Relaxed point defects in Hf2SnO5 (P21/c)

Each is one defect in a periodic cell, named by the atoms that it adds and removes. Nearby atoms may have rearranged, and its site needn't be the most stable one. Unless it was free, the lattice is the bulk crystal's, which may come from another functional.

Sc in place of one Hf atom (Hf31O80ScSn16, charge +1), loosely relaxed in r2SCAN+rVV10:
128
Lattice="-1.1434 0 10.5192 -0.5717 -10.3813 5.2596 15.0997 0 -0.0069" pbc="T T T"
O 2.084 -0.931 0.634
Sc 3.893 -0.014 0.896
O 12.114 -0.881 0.963
Hf 0.975 -2.395 1.469
Hf 10.999 -2.41 1.751
O 12.73 -3.474 1.921
O 4.677 -1.37 2.295
O 5.023 -3.957 2.436
O 14.576 -1.255 2.52
O -0.033 -3.93 2.726
O 9.523 -1.272 2.837
O 9.957 -3.907 2.995
O 1.861 -1.668 3.276
Hf 3.55 -2.79 3.51
O 11.84 -6.911 3.584
O 11.851 -1.722 3.589
Hf 13.563 -2.795 3.776
Sn 5.757 -0.112 3.788
Sn 5.846 -5.302 3.851
Sn 8.437 -7.942 4.101
Hf 0.692 -5.369 4.088
Sn 8.439 -2.742 4.089
Hf 0.708 -0.196 4.091
O 2.387 -4.265 4.329
Hf 10.714 -5.392 4.384
Hf 10.721 -0.2 4.379
O 12.434 -4.312 4.552
O 4.293 -6.465 4.944
O 4.287 -1.277 4.897
O 4.67 -9.087 5.019
O 14.271 -6.529 5.126
O 4.728 -3.841 5.071
O 14.294 -1.319 5.146
O -0.411 -9.054 5.348
O -0.328 -3.83 5.355
O 9.232 -6.519 5.472
O 9.231 -1.323 5.462
O 9.671 -9.079 5.625
O 9.667 -3.882 5.622
O 1.485 -6.016 5.947
O 1.554 -0.901 5.904
O 2.124 -8.649 6.011
O 11.57 -6.069 6.217
Hf 3.219 -4.964 6.154
O 11.568 -0.882 6.218
Hf 13.24 -10.182 6.422
Hf 13.269 -4.959 6.399
Sn 5.536 -2.421 6.439
Sn 5.415 -7.693 6.46
Hf 0.311 -7.545 6.623
Sn 8.146 -10.241 6.723
Sn 8.154 -5.045 6.73
Hf 0.397 -2.364 6.722
Hf 10.433 -7.59 7.014
O 2.096 -3.455 6.958
Hf 10.426 -2.394 7.01
O 12.157 -8.663 7.196
O 12.146 -3.477 7.189
O 4.005 -1.269 7.526
O 3.94 -6.455 7.581
O 4.162 -9.084 7.736
O 4.438 -3.894 7.692
O 14.001 -6.444 7.756
O 13.987 -1.277 7.788
O -0.562 -9.107 7.959
O -0.59 -3.937 7.986
O 8.955 -6.469 8.098
O 8.941 -1.277 8.088
O 9.391 -9.097 8.254
O 9.395 -3.913 8.252
O 1.288 -6.992 8.421
O 1.292 -1.589 8.555
Hf 2.96 -2.783 8.774
O 11.291 -6.917 8.852
O 11.27 -1.739 8.853
Hf 13.002 -8.001 9.04
Hf 3.021 -7.861 8.958
Hf 12.978 -2.841 9.035
Sn 5.298 -5.283 9.051
Sn 5.259 -0.131 9.086
Sn 7.863 -7.944 9.35
Hf 0.139 -5.44 9.322
Sn 7.865 -2.758 9.347
Hf 0.007 -0.26 9.394
O 1.828 -9.424 9.581
Hf 10.146 -5.403 9.644
O 1.83 -4.323 9.558
Hf 10.129 -0.214 9.636
O 11.878 -9.509 9.812
O 11.869 -4.335 9.819
O 3.769 -1.354 10.143
O 3.814 -6.477 10.232
O 4.16 -3.886 10.326
O 4.168 -9.023 10.408
O 13.748 -6.528 10.395
O 13.671 -1.36 10.407
O -0.877 -9.043 10.619
O -0.859 -3.885 10.606
O 8.66 -6.52 10.727
O 8.646 -1.339 10.722
O 9.105 -9.077 10.879
O 9.105 -3.893 10.882
O 1.067 -6.227 11.096
Hf 2.675 -10.186 11.428
Hf 2.687 -4.994 11.411
O 11 -6.077 11.479
Hf 12.705 -10.175 11.659
Hf 12.712 -4.99 11.663
Sn 5.022 -2.503 11.701
Sn 5.038 -7.66 11.79
Sn 7.575 -10.231 11.98
Hf -0.165 -7.591 12.01
Sn 7.579 -5.046 11.984
O 1.529 -3.522 12.208
Hf 9.849 -7.589 12.265
O 1.471 -8.807 12.394
O 11.568 -8.669 12.437
O 3.44 -6.496 12.822
O 3.876 -9.087 12.976
O 13.441 -6.466 13.023
O -1.192 -9.143 13.257
O 8.371 -6.463 13.359
O 8.806 -9.099 13.51
O 0.73 -6.797 13.781
Hf 2.441 -7.901 14.045
Hf 12.384 -8.013 14.278
O 11.26 -9.519 15.068
O 0.973 -9.158 15.112
